Relaxed surfaces of Hf2MgN3 (C2/m)

Miller indices refer to the conventional cell with roughly a = 5.5 Å, b = 9.5 Å, c = 5.5 Å, beta = 109.5°. A slab's termination, or an adsorbate's site, needn't be the most stable one. Unless it was free, the lattice is the bulk crystal's, which may come from another functional.

A (131) slab (20 Hf, 10 Mg and 30 N atoms), relaxed in r2SCAN:
60
Lattice="7.0868 0 0 2.8296 8.498 0 0 0 24.0065" pbc="T T F"
N 5.611 2.844 7.481
N 8.496 4.281 7.531
N 4.232 5.606 7.477
N 7.124 7.059 7.516
N 9.852 8.464 7.536
Hf 4.966 0.716 7.604
N 2.886 1.434 7.553
Mg 7.773 2.085 7.559
Hf 3.524 3.522 7.644
Hf 6.343 4.942 7.629
Hf 2.158 6.383 7.619
Mg 4.935 7.799 7.553
N 4.956 0.706 9.678
N 3.529 3.53 9.723
N 6.361 4.941 9.691
N 9.198 6.357 9.684
N 4.94 7.767 9.731
Hf 0.055 0.019 9.835
Hf 2.798 1.375 9.801
N 7.788 2.123 9.763
Mg 5.665 2.81 9.786
Hf 8.48 4.185 9.818
Mg 4.236 5.674 9.783
Hf 7.019 7.092 9.835
Mg 4.961 0.71 12.014
N 2.848 1.431 12.008
Hf 7.777 2.114 12.035
N 5.662 2.815 11.985
Hf 3.543 3.54 12.003
N 1.424 4.265 12.021
Hf 6.396 4.966 11.971
N 4.239 5.649 11.999
Mg 2.125 6.371 11.993
N 7.129 7.104 12.004
Hf 4.958 7.789 12.003
N 9.873 8.474 12.003
Mg 2.85 1.406 14.224
Hf 5.693 2.895 14.189
Mg 8.508 4.27 14.22
N 6.385 4.957 14.244
Hf 4.288 5.706 14.206
Hf 7.031 7.061 14.171
Hf 2.897 8.486 14.172
N 4.975 0.723 14.322
N 0.725 2.139 14.315
N 3.557 3.55 14.284
N 2.13 6.374 14.328
N 4.976 7.811 14.275
Hf 4.928 0.698 16.387
Hf 0.743 2.138 16.378
Hf 3.562 3.558 16.362
Mg 6.4 4.995 16.447
Hf 2.12 6.364 16.402
N 7.049 0.021 16.491
N 2.854 1.475 16.53
N 5.677 2.799 16.475
N 1.476 4.237 16.525
N 4.2 5.646 16.454
N 7.15 7.114 16.47
Mg 4.981 7.78 16.454

A (131) slab with Hf4N6 beyond the crystal's formula (20 Hf, 8 Mg and 30 N atoms), relaxed in r2SCAN:
58
Lattice="7.0868 0 0 2.8296 8.498 0 0 0 24.0065" pbc="T T F"
N 5.492 2.923 7.498
N 4.222 5.61 7.466
Mg 4.945 7.883 7.52
Hf 5.091 0.83 7.566
N 3.044 1.403 7.598
Hf 3.435 3.501 7.599
N 8.49 4.385 7.587
Hf 6.313 4.884 7.583
Hf 2.161 6.384 7.596
N 7.116 7.064 7.553
N 9.849 8.388 7.626
Hf 0.044 0.046 9.748
N 4.99 0.717 9.683
Hf 2.807 1.4 9.708
Mg 5.684 2.814 9.741
N 3.487 3.53 9.727
Hf 8.457 4.181 9.746
N 6.355 4.956 9.673
Mg 4.222 5.673 9.745
N 9.189 6.375 9.707
Hf 7.054 7.11 9.753
N 4.954 7.806 9.771
N 0.74 2.106 9.904
Hf 6.388 4.95 11.947
N 0.005 0.003 12.023
Mg 4.963 0.714 12.026
N 2.839 1.424 12.003
N 5.662 2.841 12.012
Hf 3.543 3.54 12.003
N 1.424 4.24 11.995
N 4.247 5.656 12.003
Mg 2.123 6.366 11.981
N 7.081 7.078 11.983
Hf 4.958 7.789 12.003
Hf 7.785 2.13 12.059
N 6.347 4.974 14.102
N 4.961 7.772 14.236
N 4.984 0.706 14.299
Mg 2.864 1.408 14.261
N 0.731 2.124 14.333
Hf 5.716 2.9 14.261
N 3.6 3.55 14.279
Mg 8.489 4.266 14.265
Hf 4.279 5.68 14.299
N 9.183 6.363 14.323
Hf 7.042 7.034 14.259
Hf 2.862 8.468 14.253
Hf 4.925 0.696 16.41
Hf 0.773 2.197 16.424
N 5.683 2.695 16.42
Hf 3.651 3.579 16.407
N 4.042 5.677 16.408
Hf 9.082 6.251 16.44
N 7.154 7.19 16.381
N 7.057 0.016 16.454
N 2.864 1.47 16.54
N 1.594 4.157 16.508
Mg 4.971 7.696 16.487

A (131) slab with Hf8N12 beyond the crystal's formula (20 Hf, 6 Mg and 30 N atoms), relaxed in r2SCAN:
56
Lattice="7.0868 0 0 2.8296 8.498 0 0 0 24.0065" pbc="T T F"
N 5.625 2.858 7.243
Hf 4.952 0.774 7.528
Mg 7.769 2.071 7.517
N 1.441 4.266 7.539
N 4.259 5.511 7.542
N 7.284 6.981 7.549
N 6.944 0.03 7.631
N 2.971 1.531 7.627
Hf 3.58 3.536 7.626
Hf 6.31 4.958 7.556
Hf 2.283 6.44 7.586
N 4.941 0.613 9.643
Hf 0.026 0.078 9.718
Hf 2.896 1.4 9.697
Hf 8.426 4.169 9.705
N 6.418 5.039 9.657
Mg 4.259 5.649 9.746
N 2.133 6.406 9.675
Hf 7.032 7.097 9.674
N 0.82 2.067 9.835
N 3.416 3.542 9.755
N 4.975 7.842 9.89
N 8.486 4.214 11.853
N 0.017 0.035 12.01
Mg 4.98 0.736 12.015
N 2.83 1.449 12.013
Hf 7.774 2.162 12.037
Hf 3.543 3.54 12.003
Hf 6.399 4.918 11.97
N 4.256 5.631 11.994
Mg 9.193 6.344 11.991
N 7.069 7.045 11.997
Hf 4.958 7.789 12.003
N 5.687 2.866 12.153
N 4.941 7.736 14.117
N 6.266 5.013 14.172
N 4.953 0.675 14.331
Mg 2.827 1.431 14.26
N 7.755 2.041 14.35
Hf 5.747 2.911 14.301
N 3.671 3.538 14.251
Hf 4.19 5.681 14.309
Hf 7.06 7.002 14.289
Hf 2.884 8.481 14.333
N 9.232 6.467 14.364
Hf 4.803 0.64 16.42
Hf 3.506 3.544 16.381
N 4.115 5.549 16.379
N 7.229 7.05 16.375
N 6.889 0.099 16.457
N 2.828 1.569 16.464
Hf 0.776 2.122 16.45
N 5.645 2.815 16.468
Mg 6.404 5.009 16.489
Hf 2.135 6.306 16.479
N 1.461 4.222 16.763
